Relaxed structures from a DFT study of Y(EtCp)3 adsorbed on bare Cu(111)

They can include metastable forms and reference structures, such as a clean host or a free molecule. Learned potentials proposed many of the starting structures, and made any amorphous part.

The free adsorbate (C21H27Y), relaxed in r2SCAN+rVV10:
49
C21H27Y
Y 0.378 -0.016 0.207
C 1.863 -0.63 -2.001
C 2.784 -0.464 -0.948
C 3.672 -1.523 -0.364
C 3.572 -1.625 1.157
C 2.747 0.905 -0.568
C 1.798 1.565 -1.376
C 1.234 0.607 -2.253
H 1.656 -1.563 -2.503
H 4.713 -1.322 -0.639
H 3.42 -2.486 -0.816
H 4.229 -2.402 1.552
H 3.846 -0.682 1.634
H 2.551 -1.874 1.469
H 3.356 1.363 0.197
H 1.551 2.616 -1.339
H 0.491 0.8 -3.016
C -1.623 -1.693 1.004
C -1.901 -1.381 -0.344
C -3.142 -0.724 -0.866
C -4.22 -1.749 -1.228
C -0.867 -1.957 -1.129
C 0.046 -2.598 -0.267
C -0.416 -2.42 1.061
H -2.225 -1.395 1.85
H -3.539 -0.034 -0.115
H -2.909 -0.121 -1.75
H -5.121 -1.26 -1.603
H -3.856 -2.433 -1.997
H -4.489 -2.346 -0.355
H -0.806 -1.914 -2.207
H 0.936 -3.134 -0.562
H 0.051 -2.809 1.955
C -1.161 1.342 1.884
C -0.429 2.36 1.212
C -0.99 3.398 0.286
C -1.839 2.815 -0.841
C 0.913 2.251 1.628
C 1.025 1.164 2.522
C -0.268 0.617 2.7
H -2.226 1.174 1.805
H -1.599 4.107 0.858
H -0.165 3.98 -0.135
H -2.69 2.259 -0.447
H -1.25 2.129 -1.461
H -2.225 3.595 -1.499
H 1.72 2.882 1.288
H 1.927 0.839 3.021
H -0.521 -0.212 3.343

A slab (C21Cu108H27Y), relaxed in r2SCAN+rVV10 with the first 54 atoms held:
157
Lattice="13.0813 0 0 -6.5407 11.3288 0 0 0 30" pbc="T T F"
Cu 2.907 0 5
Cu 7.267 0 5
Cu 11.628 0 5
Cu 0.727 1.259 5
Cu 5.087 1.259 5
Cu 9.448 1.259 5
Cu -1.454 2.518 5
Cu 2.907 2.518 5
Cu 7.267 2.518 5
Cu 0.727 3.776 5
Cu 5.087 3.776 5
Cu 9.448 3.776 5
Cu -1.454 5.035 5
Cu 2.907 5.035 5
Cu 7.267 5.035 5
Cu -3.634 6.294 5
Cu 0.727 6.294 5
Cu 5.087 6.294 5
Cu -1.454 7.553 5
Cu 2.907 7.553 5
Cu 7.267 7.553 5
Cu -3.634 8.811 5
Cu 0.727 8.811 5
Cu 5.087 8.811 5
Cu -5.814 10.07 5
Cu -1.454 10.07 5
Cu 2.907 10.07 5
Cu 1.454 0 7.056
Cu 5.814 0 7.056
Cu 10.174 0 7.056
Cu -0.727 1.259 7.056
Cu 3.634 1.259 7.056
Cu 7.994 1.259 7.056
Cu 1.454 2.518 7.056
Cu 5.814 2.518 7.056
Cu 10.174 2.518 7.056
Cu -0.727 3.776 7.056
Cu 3.634 3.776 7.056
Cu 7.994 3.776 7.056
Cu -2.907 5.035 7.056
Cu 1.454 5.035 7.056
Cu 5.814 5.035 7.056
Cu -0.727 6.294 7.056
Cu 3.634 6.294 7.056
Cu 7.994 6.294 7.056
Cu -2.907 7.553 7.056
Cu 1.454 7.553 7.056
Cu 5.814 7.553 7.056
Cu -5.087 8.811 7.056
Cu -0.727 8.811 7.056
Cu 3.634 8.811 7.056
Cu -2.907 10.07 7.056
Cu 1.454 10.07 7.056
Cu 5.814 10.07 7.056
Cu 2.168 1.239 9.099
Cu 6.53 1.245 9.098
Cu 10.89 1.251 9.1
Cu -0.008 2.503 9.1
Cu 4.344 2.492 9.086
Cu 8.713 2.505 9.101
Cu 2.171 3.755 9.091
Cu 6.531 3.765 9.094
Cu 10.897 3.765 9.099
Cu -0.004 5.02 9.101
Cu 4.358 5.029 9.11
Cu 8.713 5.025 9.095
Cu -2.174 6.282 9.088
Cu 2.173 6.28 9.095
Cu 6.528 6.293 9.126
Cu -0.002 7.541 9.1
Cu 4.357 7.534 9.116
Cu 8.708 7.538 9.111
Cu -2.182 8.796 9.095
Cu 2.174 8.804 9.096
Cu 6.537 8.788 9.125
Cu -4.367 10.056 9.096
Cu -0.007 10.058 9.101
Cu 4.349 10.064 9.094
Cu -2.189 11.311 9.1
Cu 2.169 11.323 9.1
Cu 6.529 11.317 9.096
Cu 0.713 1.242 11.145
Cu 5.073 1.229 11.141
Cu 9.434 1.241 11.148
Cu 2.887 2.49 11.139
Cu 7.256 2.488 11.14
Cu 11.617 2.498 11.144
Cu 0.712 3.75 11.145
Cu 5.062 3.718 11.098
Cu 9.446 3.751 11.141
Cu -1.454 5.011 11.145
Cu 2.867 5.001 11.117
Cu 7.27 4.996 11.105
Cu -3.601 6.264 11.107
Cu 0.712 6.273 11.144
Cu -1.455 7.534 11.14
Cu 2.867 7.541 11.126
Cu -3.619 8.808 11.128
Cu 0.712 8.797 11.145
Cu 5.055 8.826 11.121
Cu -1.459 10.053 11.144
Cu 2.885 10.061 11.139
Cu 7.264 10.073 11.128
Cu -3.642 11.312 11.145
Cu 0.713 11.313 11.145
Cu 5.071 11.323 11.138
Cu 5.043 6.271 11.184
Cu 7.298 7.552 11.2
H 7.071 5.153 13.152
C 6.588 6.124 13.291
H 4.414 5.573 13.46
C 5.185 6.331 13.506
C 7.258 7.339 13.63
H 7.088 10.174 13.629
H 8.328 7.481 13.669
C 5.024 7.66 13.982
H 4.65 10.551 14.001
H 3.742 2.275 14.074
H 7.649 3.055 14.116
C 6.288 8.273 14.088
H 5.075 3.402 14.24
H 4.079 8.129 14.209
H 10.118 2.757 14.328
H 9.247 5.457 14.319
H 9.263 1.215 14.352
C 6.577 9.69 14.479
H 2.827 4.545 14.553
C 4.247 2.932 14.786
C 5.346 10.504 14.845
C 9.42 2.145 14.904
H 12.162 0.199 15.097
C 8.094 2.882 15.107
C 8.871 5.349 15.329
H 7.31 9.711 15.294
C 3.287 3.968 15.363
H 7.392 2.24 15.648
H 4.683 2.307 15.569
H 4.813 10.074 15.697
C 8.265 4.177 15.846
H 3.054 6.867 15.807
H 9.885 1.91 15.864
H 2.456 3.445 15.85
Y 6.322 6.032 15.899
C 8.914 6.325 16.345
H -3.744 7.317 16.257
C 3.917 4.903 16.354
C 3.691 6.292 16.462
C 7.969 4.432 17.21
C 4.785 4.54 17.421
C 8.356 5.754 17.519
H 5.123 3.538 17.64
C 4.419 6.789 17.568
H 7.525 3.724 17.894
H 4.426 7.813 17.917
C 5.08 5.696 18.176
H 8.281 6.232 18.485
H 5.7 5.737 19.059

A slab (C21Cu108H27Y), relaxed in r2SCAN+rVV10 with the first 54 atoms held:
157
Lattice="13.0813 0 0 -6.5407 11.3288 0 0 0 30" pbc="T T F"
Cu 2.907 0 5
Cu 7.267 0 5
Cu 11.628 0 5
Cu 0.727 1.259 5
Cu 5.087 1.259 5
Cu 9.448 1.259 5
Cu -1.454 2.518 5
Cu 2.907 2.518 5
Cu 7.267 2.518 5
Cu 0.727 3.776 5
Cu 5.087 3.776 5
Cu 9.448 3.776 5
Cu -1.454 5.035 5
Cu 2.907 5.035 5
Cu 7.267 5.035 5
Cu -3.634 6.294 5
Cu 0.727 6.294 5
Cu 5.087 6.294 5
Cu -1.454 7.553 5
Cu 2.907 7.553 5
Cu 7.267 7.553 5
Cu -3.634 8.811 5
Cu 0.727 8.811 5
Cu 5.087 8.811 5
Cu -5.814 10.07 5
Cu -1.454 10.07 5
Cu 2.907 10.07 5
Cu 1.454 0 7.056
Cu 5.814 0 7.056
Cu 10.174 0 7.056
Cu -0.727 1.259 7.056
Cu 3.634 1.259 7.056
Cu 7.994 1.259 7.056
Cu 1.454 2.518 7.056
Cu 5.814 2.518 7.056
Cu 10.174 2.518 7.056
Cu -0.727 3.776 7.056
Cu 3.634 3.776 7.056
Cu 7.994 3.776 7.056
Cu -2.907 5.035 7.056
Cu 1.454 5.035 7.056
Cu 5.814 5.035 7.056
Cu -0.727 6.294 7.056
Cu 3.634 6.294 7.056
Cu 7.994 6.294 7.056
Cu -2.907 7.553 7.056
Cu 1.454 7.553 7.056
Cu 5.814 7.553 7.056
Cu -5.087 8.811 7.056
Cu -0.727 8.811 7.056
Cu 3.634 8.811 7.056
Cu -2.907 10.07 7.056
Cu 1.454 10.07 7.056
Cu 5.814 10.07 7.056
Cu 2.18 1.248 9.093
Cu 6.536 1.242 9.095
Cu 10.897 1.252 9.116
Cu -0.015 2.506 9.11
Cu 4.36 2.503 9.1
Cu 8.722 2.512 9.126
Cu 2.186 3.762 9.088
Cu 6.534 3.764 9.097
Cu 10.886 3.753 9.126
Cu -0.009 5.02 9.094
Cu 4.356 5.023 9.101
Cu 8.718 5.019 9.112
Cu -2.192 6.281 9.095
Cu 2.175 6.278 9.098
Cu 6.532 6.286 9.096
Cu -0.008 7.538 9.1
Cu 4.352 7.54 9.1
Cu 8.706 7.551 9.089
Cu -2.191 8.8 9.098
Cu 2.169 8.792 9.099
Cu 6.529 8.802 9.101
Cu -4.369 10.06 9.102
Cu -0.01 10.051 9.099
Cu 4.347 10.055 9.095
Cu -2.185 11.315 9.1
Cu 2.17 11.31 9.093
Cu 6.533 11.315 9.095
Cu 0.742 1.222 11.118
Cu 5.076 1.235 11.142
Cu 9.422 1.206 11.122
Cu 2.906 2.497 11.14
Cu 7.235 2.494 11.127
Cu 0.755 3.765 11.102
Cu 5.073 3.757 11.145
Cu -1.455 5.042 11.104
Cu 2.905 5.018 11.144
Cu 7.232 5.029 11.13
Cu 0.724 6.278 11.141
Cu 5.071 6.279 11.143
Cu 9.423 6.316 11.111
Cu -1.465 7.546 11.141
Cu 2.893 7.531 11.143
Cu 7.25 7.541 11.142
Cu -3.646 8.802 11.146
Cu 0.715 8.789 11.146
Cu 5.072 8.787 11.144
Cu -1.464 10.05 11.144
Cu 2.893 10.036 11.138
Cu 7.259 10.048 11.146
Cu -3.636 11.307 11.142
Cu 0.708 11.298 11.135
Cu 5.085 11.28 11.125
Cu 11.639 2.475 11.182
Cu 9.403 3.786 11.2
H -1.576 4.802 13.199
C -2.141 3.881 13.33
H -0.517 2.335 13.435
C 11.511 2.579 13.501
H 7.255 2.123 13.591
C 9.564 3.798 13.682
H 8.874 4.628 13.741
C 10.469 1.713 13.934
H 0.097 6.016 13.954
H 1.695 11.182 13.982
H 10.578 0.657 14.124
C 9.281 2.458 14.081
H 2.2 0.904 14.155
H 1.237 8.18 14.239
H -2.723 6.48 14.408
H -0.509 8.402 14.357
H -0.177 0.412 14.539
C 7.924 1.945 14.451
H 1.416 2.438 14.513
C 7.878 0.469 14.813
C 0.357 7.947 14.845
C 1.672 1.459 14.933
H 6.855 0.159 15.03
C 0.173 6.432 14.969
H 7.503 2.554 15.26
C 0.442 0.691 15.401
H 1.07 5.988 15.414
C -2.383 6.176 15.39
H 8.492 0.248 15.69
H 2.37 1.629 15.754
C -1.03 6.071 15.791
H 0.475 8.408 15.828
H -5.771 11.063 15.826
Y -1.963 3.546 15.951
H 10.799 0.238 16.431
C -0.388 1.398 16.434
C -3.208 5.83 16.481
H 8.792 5.835 16.486
C 11.394 1.034 16.854
H 0.999 2.95 17.242
C -1.03 5.685 17.158
C 0.037 2.458 17.283
C -2.368 5.536 17.585
H -0.146 5.546 17.763
C 11.027 1.844 17.959
C -0.974 2.705 18.24
H 10.102 1.778 18.517
H -2.696 5.27 18.579
H -0.935 3.44 19.028

A slab (C21Cu108H27Y), relaxed in r2SCAN+rVV10 with the first 54 atoms held:
157
Lattice="13.0813 0 0 -6.5407 11.3288 0 0 0 30" pbc="T T F"
Cu 2.907 0 5
Cu 7.267 0 5
Cu 11.628 0 5
Cu 0.727 1.259 5
Cu 5.087 1.259 5
Cu 9.448 1.259 5
Cu -1.454 2.518 5
Cu 2.907 2.518 5
Cu 7.267 2.518 5
Cu 0.727 3.776 5
Cu 5.087 3.776 5
Cu 9.448 3.776 5
Cu -1.454 5.035 5
Cu 2.907 5.035 5
Cu 7.267 5.035 5
Cu -3.634 6.294 5
Cu 0.727 6.294 5
Cu 5.087 6.294 5
Cu -1.454 7.553 5
Cu 2.907 7.553 5
Cu 7.267 7.553 5
Cu -3.634 8.811 5
Cu 0.727 8.811 5
Cu 5.087 8.811 5
Cu -5.814 10.07 5
Cu -1.454 10.07 5
Cu 2.907 10.07 5
Cu 1.454 0 7.056
Cu 5.814 0 7.056
Cu 10.174 0 7.056
Cu -0.727 1.259 7.056
Cu 3.634 1.259 7.056
Cu 7.994 1.259 7.056
Cu 1.454 2.518 7.056
Cu 5.814 2.518 7.056
Cu 10.174 2.518 7.056
Cu -0.727 3.776 7.056
Cu 3.634 3.776 7.056
Cu 7.994 3.776 7.056
Cu -2.907 5.035 7.056
Cu 1.454 5.035 7.056
Cu 5.814 5.035 7.056
Cu -0.727 6.294 7.056
Cu 3.634 6.294 7.056
Cu 7.994 6.294 7.056
Cu -2.907 7.553 7.056
Cu 1.454 7.553 7.056
Cu 5.814 7.553 7.056
Cu -5.087 8.811 7.056
Cu -0.727 8.811 7.056
Cu 3.634 8.811 7.056
Cu -2.907 10.07 7.056
Cu 1.454 10.07 7.056
Cu 5.814 10.07 7.056
Cu 2.175 1.246 9.101
Cu 6.528 1.244 9.111
Cu 10.896 1.244 9.099
Cu -0.009 2.506 9.099
Cu 4.35 2.507 9.1
Cu 8.714 2.501 9.098
Cu 2.167 3.771 9.094
Cu 6.53 3.764 9.098
Cu 10.891 3.76 9.1
Cu -0.011 5.021 9.101
Cu 4.349 5.025 9.097
Cu 8.709 5.014 9.099
Cu -2.195 6.273 9.09
Cu 2.172 6.282 9.1
Cu 6.53 6.277 9.1
Cu -0.008 7.536 9.092
Cu 4.353 7.54 9.101
Cu 8.708 7.528 9.087
Cu -2.184 8.805 9.11
Cu 2.177 8.8 9.094
Cu 6.533 8.795 9.098
Cu -4.367 10.059 9.098
Cu -0.018 10.054 9.116
Cu 4.359 10.056 9.098
Cu -2.179 11.311 9.13
Cu 2.174 11.314 9.098
Cu 6.532 11.316 9.098
Cu 0.706 1.242 11.141
Cu 9.443 1.239 11.137
Cu 2.879 2.519 11.124
Cu 7.265 2.512 11.133
Cu 11.614 2.495 11.143
Cu 0.709 3.758 11.142
Cu 5.076 3.778 11.138
Cu 9.437 3.755 11.145
Cu -1.469 5.005 11.144
Cu 2.893 5.02 11.141
Cu 7.256 5.017 11.146
Cu 0.716 6.266 11.144
Cu 5.075 6.277 11.143
Cu 9.432 6.263 11.139
Cu -1.462 7.496 11.11
Cu 2.901 7.53 11.144
Cu 7.249 7.525 11.142
Cu -3.675 8.764 11.097
Cu 0.736 8.765 11.117
Cu 5.077 8.791 11.143
Cu 2.903 10.046 11.134
Cu 7.247 10.047 11.137
Cu -3.662 11.315 11.131
Cu 0.732 11.31 11.126
Cu 5.076 11.307 11.143
Cu 5.07 1.288 11.15
Cu -1.46 10.025 11.202
H -1.917 9.024 13.373
C -1.63 10.064 13.468
H -3.613 11.125 13.465
H 7.391 2.18 13.592
C -2.534 11.168 13.586
C -0.333 10.541 13.832
H 8.91 0.251 13.935
H 0.567 9.944 13.869
C 4.759 0.974 13.955
H -2.653 6.974 13.995
C 6.111 0.591 14.142
H 4.361 1.965 14.123
H 7.983 7.386 14.209
C 7.238 1.522 14.465
H -4.232 8.885 14.496
H -0.247 7.737 14.658
C 8.554 0.834 14.79
C -4.398 7.875 14.891
H 9.326 1.568 15.025
C -3.091 7.093 14.994
H 6.937 2.196 15.274
H -3.312 6.074 15.334
H 8.459 0.155 15.643
C -0.717 7.947 15.61
H 2.374 1.352 15.707
C -2.076 7.71 15.911
H 8.197 7.972 15.865
Y -1.833 10.395 16.076
C 2.914 0.952 16.553
H 4.685 2.289 16.694
C -0.088 8.5 16.746
H 0.959 8.762 16.826
C 4.133 1.439 17.07
H -4.922 10.59 17.208
C -2.279 8.105 17.262
C -4.023 11.175 17.341
H 7.037 1.587 17.523
H -3.208 8.025 17.808
C -1.053 8.581 17.779
H 0.589 11.165 17.768
C 4.487 0.652 18.202
C 7.007 0.799 18.278
C -3.065 11.012 18.368
H -0.878 8.93 18.786
H 7.876 0.927 18.925
C 5.699 0.836 19.066
H -3.083 10.258 19.141
H 5.629 1.792 19.598
H 5.708 0.059 19.835

A slab (C21Cu108H27Y), relaxed in r2SCAN+rVV10 with the first 54 atoms held:
157
Lattice="13.0813 0 0 -6.5407 11.3288 0 0 0 30" pbc="T T F"
Cu 2.907 0 5
Cu 7.267 0 5
Cu 11.628 0 5
Cu 0.727 1.259 5
Cu 5.087 1.259 5
Cu 9.448 1.259 5
Cu -1.454 2.518 5
Cu 2.907 2.518 5
Cu 7.267 2.518 5
Cu 0.727 3.776 5
Cu 5.087 3.776 5
Cu 9.448 3.776 5
Cu -1.454 5.035 5
Cu 2.907 5.035 5
Cu 7.267 5.035 5
Cu -3.634 6.294 5
Cu 0.727 6.294 5
Cu 5.087 6.294 5
Cu -1.454 7.553 5
Cu 2.907 7.553 5
Cu 7.267 7.553 5
Cu -3.634 8.811 5
Cu 0.727 8.811 5
Cu 5.087 8.811 5
Cu -5.814 10.07 5
Cu -1.454 10.07 5
Cu 2.907 10.07 5
Cu 1.454 0 7.056
Cu 5.814 0 7.056
Cu 10.174 0 7.056
Cu -0.727 1.259 7.056
Cu 3.634 1.259 7.056
Cu 7.994 1.259 7.056
Cu 1.454 2.518 7.056
Cu 5.814 2.518 7.056
Cu 10.174 2.518 7.056
Cu -0.727 3.776 7.056
Cu 3.634 3.776 7.056
Cu 7.994 3.776 7.056
Cu -2.907 5.035 7.056
Cu 1.454 5.035 7.056
Cu 5.814 5.035 7.056
Cu -0.727 6.294 7.056
Cu 3.634 6.294 7.056
Cu 7.994 6.294 7.056
Cu -2.907 7.553 7.056
Cu 1.454 7.553 7.056
Cu 5.814 7.553 7.056
Cu -5.087 8.811 7.056
Cu -0.727 8.811 7.056
Cu 3.634 8.811 7.056
Cu -2.907 10.07 7.056
Cu 1.454 10.07 7.056
Cu 5.814 10.07 7.056
Cu 2.176 1.247 9.098
Cu 6.532 1.241 9.097
Cu 10.892 1.244 9.094
Cu -0.005 2.504 9.096
Cu 4.354 2.503 9.101
Cu 8.713 2.507 9.107
Cu 2.176 3.763 9.098
Cu 6.53 3.758 9.095
Cu 10.891 3.772 9.137
Cu -0.016 5.019 9.118
Cu 4.356 5.021 9.101
Cu 8.712 5.016 9.103
Cu -2.181 6.271 9.113
Cu 2.18 6.278 9.092
Cu 6.531 6.282 9.094
Cu -0.001 7.54 9.088
Cu 4.355 7.538 9.101
Cu 8.715 7.537 9.099
Cu -2.189 8.803 9.089
Cu 2.173 8.793 9.097
Cu 6.533 8.8 9.099
Cu -4.369 10.059 9.098
Cu -0.008 10.054 9.099
Cu 4.352 10.055 9.096
Cu -2.186 11.315 9.099
Cu 2.171 11.312 9.096
Cu 6.536 11.316 9.097
Cu 0.725 1.231 11.137
Cu 5.075 1.236 11.142
Cu 9.432 1.232 11.124
Cu 2.9 2.494 11.143
Cu 7.241 2.491 11.137
Cu 11.633 2.475 11.126
Cu 0.733 3.745 11.134
Cu 5.07 3.753 11.143
Cu 2.898 5.014 11.14
Cu 7.228 5.014 11.122
Cu 0.738 6.287 11.117
Cu 5.072 6.274 11.145
Cu 9.425 6.277 11.112
Cu 2.9 7.534 11.143
Cu 7.249 7.532 11.136
Cu -1.447 7.564 11.101
Cu -3.641 8.793 11.132
Cu 0.723 8.797 11.144
Cu 5.077 8.789 11.14
Cu 2.896 10.043 11.129
Cu 7.259 10.047 11.14
Cu -1.462 10.057 11.143
Cu -3.641 11.308 11.138
Cu 0.713 11.307 11.138
Cu 5.084 11.296 11.124
Cu 9.413 3.742 11.171
Cu -1.446 5.011 11.214
H -3.463 6.171 13.232
C -2.935 5.263 13.515
H -0.782 5.911 13.46
H 9.474 0.871 13.599
H 11.229 0.68 13.684
C -1.517 5.138 13.665
H -3.739 8.364 13.732
H -4.789 10.596 13.966
H 8.49 3.899 14.127
C 9.551 4.101 14.069
C 10.319 0.755 14.287
C -1.266 3.891 14.285
H 7.123 9.321 14.332
H -0.291 3.5 14.535
H 7.619 6.273 14.539
C 10.585 3.263 14.568
C -3.899 8.771 14.742
C -5.033 9.795 14.671
H 3.646 11.141 14.822
H -2.967 9.276 15.017
C 10.4 1.938 15.249
C 8.074 6.536 15.486
C -4.196 7.671 15.715
H -5.218 10.239 15.652
H 0.732 5.483 15.788
H 11.233 1.776 15.941
H 9.489 1.966 15.856
Y -2.534 5.581 16.113
C 0.062 5.542 16.633
C 7.963 5.809 16.689
H 7.39 4.902 16.831
H -0.173 7.739 16.921
H -0.294 3.406 17.139
C -3.831 7.653 17.088
C -0.421 6.731 17.226
C -0.486 4.451 17.34
H -3.233 8.407 17.579
C 8.682 6.509 17.69
H 10.683 2.38 18.221
H 9.37 3.564 18.166
C -1.231 6.366 18.326
C -1.293 4.96 18.397
H 8.767 6.226 18.729
C 10.122 3.102 18.816
H -1.743 7.043 18.993
C -2.035 4.156 19.423
H 9.581 2.549 19.586
H -1.319 3.66 20.087
H -2.613 4.836 20.053

The free adsorbate (C21H27Y), relaxed in r2SCAN+rVV10:
49
C21H27Y
Y -0.349 0.067 0.282
C -1.888 0.349 -1.893
C -2.181 -0.965 -1.444
C -3.533 -1.442 -0.999
C -3.514 -2.648 -0.067
C -1.015 -1.741 -1.643
C -0.008 -0.911 -2.181
C -0.555 0.384 -2.347
H -2.584 1.175 -1.887
H -4.121 -1.695 -1.89
H -4.07 -0.615 -0.523
H -4.528 -2.952 0.196
H -3.025 -3.503 -0.536
H -2.978 -2.428 0.858
H -0.908 -2.791 -1.422
H 0.988 -1.221 -2.463
H -0.041 1.241 -2.759
C 0.479 2.2 1.662
C 0.589 2.589 0.302
C 1.857 2.937 -0.419
C 2.222 4.416 -0.263
C -0.725 2.707 -0.205
C -1.635 2.349 0.809
C -0.886 2.043 1.974
H 1.311 2.043 2.333
H 2.681 2.322 -0.041
H 1.756 2.703 -1.483
H 3.146 4.654 -0.793
H 1.427 5.05 -0.658
H 2.355 4.669 0.79
H -0.98 2.994 -1.214
H -2.713 2.346 0.727
H -1.294 1.757 2.933
C 1.619 -0.915 1.797
C 1.303 -1.979 0.905
C 2.216 -2.593 -0.114
C 3.308 -1.657 -0.621
C 0.011 -2.432 1.246
C -0.469 -1.66 2.332
C 0.541 -0.745 2.69
H 2.548 -0.364 1.82
H 2.691 -3.478 0.327
H 1.624 -2.968 -0.955
H 3.977 -1.356 0.187
H 2.883 -0.746 -1.053
H 3.914 -2.14 -1.389
H -0.516 -3.245 0.771
H -1.418 -1.787 2.835
H 0.485 -0.02 3.486

A slab (C21Cu108H27Y), relaxed in rev-vdW-DF2 with the first 54 atoms held:
157
Lattice="13.2553 0 0 -6.6277 11.4794 0 0 0 30.399" pbc="T T F"
Cu 2.946 0 5.066
Cu 7.364 0 5.066
Cu 11.783 0 5.066
Cu 0.737 1.276 5.066
Cu 5.155 1.276 5.066
Cu 9.574 1.276 5.066
Cu -1.473 2.551 5.066
Cu 2.946 2.551 5.066
Cu 7.364 2.551 5.066
Cu 0.737 3.826 5.066
Cu 5.155 3.826 5.066
Cu 9.574 3.826 5.066
Cu -1.473 5.102 5.066
Cu 2.946 5.102 5.066
Cu 7.364 5.102 5.066
Cu -3.682 6.378 5.066
Cu 0.737 6.378 5.066
Cu 5.155 6.378 5.066
Cu -1.473 7.654 5.066
Cu 2.946 7.654 5.066
Cu 7.364 7.654 5.066
Cu -3.682 8.928 5.066
Cu 0.737 8.928 5.066
Cu 5.155 8.928 5.066
Cu -5.891 10.204 5.066
Cu -1.473 10.204 5.066
Cu 2.946 10.204 5.066
Cu 1.473 0 7.15
Cu 5.891 0 7.15
Cu 10.309 0 7.15
Cu -0.737 1.276 7.15
Cu 3.682 1.276 7.15
Cu 8.1 1.276 7.15
Cu 1.473 2.551 7.15
Cu 5.891 2.551 7.15
Cu 10.309 2.551 7.15
Cu -0.737 3.826 7.15
Cu 3.682 3.826 7.15
Cu 8.1 3.826 7.15
Cu -2.946 5.102 7.15
Cu 1.473 5.102 7.15
Cu 5.891 5.102 7.15
Cu -0.737 6.378 7.15
Cu 3.682 6.378 7.15
Cu 8.1 6.378 7.15
Cu -2.946 7.654 7.15
Cu 1.473 7.654 7.15
Cu 5.891 7.654 7.15
Cu -5.155 8.928 7.15
Cu -0.737 8.928 7.15
Cu 3.682 8.928 7.15
Cu -2.946 10.204 7.15
Cu 1.473 10.204 7.15
Cu 5.891 10.204 7.15
Cu 2.204 1.26 9.213
Cu 6.618 1.254 9.213
Cu 11.037 1.263 9.232
Cu -0.019 2.535 9.23
Cu 4.412 2.533 9.22
Cu 8.833 2.539 9.241
Cu 2.209 3.808 9.21
Cu 6.616 3.81 9.215
Cu 11.027 3.799 9.242
Cu -0.009 5.083 9.21
Cu 4.409 5.085 9.22
Cu 8.829 5.082 9.229
Cu -2.225 6.364 9.209
Cu 2.199 6.358 9.219
Cu 6.615 6.365 9.216
Cu -0.012 7.634 9.22
Cu 4.406 7.636 9.22
Cu 8.818 7.646 9.21
Cu -2.223 8.913 9.219
Cu 2.194 8.905 9.219
Cu 6.613 8.914 9.22
Cu -4.43 10.19 9.221
Cu -0.014 10.18 9.217
Cu 4.401 10.184 9.214
Cu -2.219 11.462 9.22
Cu 2.195 11.456 9.212
Cu 6.617 11.461 9.214
Cu -1.478 5.105 11.237
Cu 0.74 1.235 11.27
Cu 5.137 1.245 11.293
Cu 9.542 1.216 11.271
Cu 2.935 2.523 11.291
Cu 7.328 2.52 11.273
Cu 11.777 2.504 11.325
Cu 0.747 3.808 11.26
Cu 5.135 3.8 11.294
Cu 9.523 3.825 11.338
Cu 2.934 5.076 11.295
Cu 7.325 5.088 11.28
Cu 0.725 6.354 11.295
Cu 5.132 6.354 11.292
Cu 9.545 6.387 11.262
Cu -1.49 7.638 11.293
Cu 2.925 7.624 11.294
Cu 7.341 7.633 11.292
Cu -3.701 8.911 11.295
Cu 0.718 8.899 11.296
Cu 5.134 8.897 11.294
Cu -1.49 10.176 11.294
Cu 2.924 10.163 11.289
Cu 7.349 10.175 11.297
Cu 0.711 11.442 11.282
Cu 5.146 11.425 11.272
Cu -3.693 11.452 11.294
H -1.774 4.84 13.435
H -0.631 2.391 13.63
C 10.949 3.898 13.593
C 11.558 2.606 13.714
H 7.315 1.948 13.794
C 9.571 3.76 13.933
H 8.844 4.568 13.998
C 10.542 1.691 14.117
H 10.686 0.625 14.273
C 9.328 2.398 14.295
H 1.75 11.208 14.28
H -0.112 6.019 14.383
H 2.369 1.9 14.484
C 7.987 1.835 14.672
H -2.972 6.436 14.71
H 0.964 8.224 14.719
H 0.215 0.707 14.806
H 1.131 3.128 14.81
H -0.805 8.403 14.762
C 8.004 0.369 15.096
C 1.666 2.266 15.248
H 6.989 0.026 15.341
C 0.058 7.966 15.288
C -0.095 6.441 15.406
H 7.526 2.461 15.459
C 0.708 1.155 15.687
C -2.668 6.115 15.706
H 0.799 6.018 15.897
H 8.642 0.206 15.979
H 1.304 0.333 16.125
H 2.258 2.645 16.094
Y 11.092 3.491 16.205
C -1.327 6.041 16.172
H 0.122 8.43 16.284
H 11.27 0.119 16.353
C -0.33 1.577 16.693
H 8.632 5.675 16.698
C 9.72 5.708 16.747
C 11.671 0.956 16.919
C -1.383 5.625 17.534
C -0.184 2.589 17.691
H 0.683 3.234 17.816
C -2.739 5.412 17.889
C 11.047 1.574 18.036
H -0.522 5.502 18.187
H 10.085 1.297 18.467
C -1.327 2.568 18.53
H 10.145 5.114 18.867
H -1.501 3.209 19.389
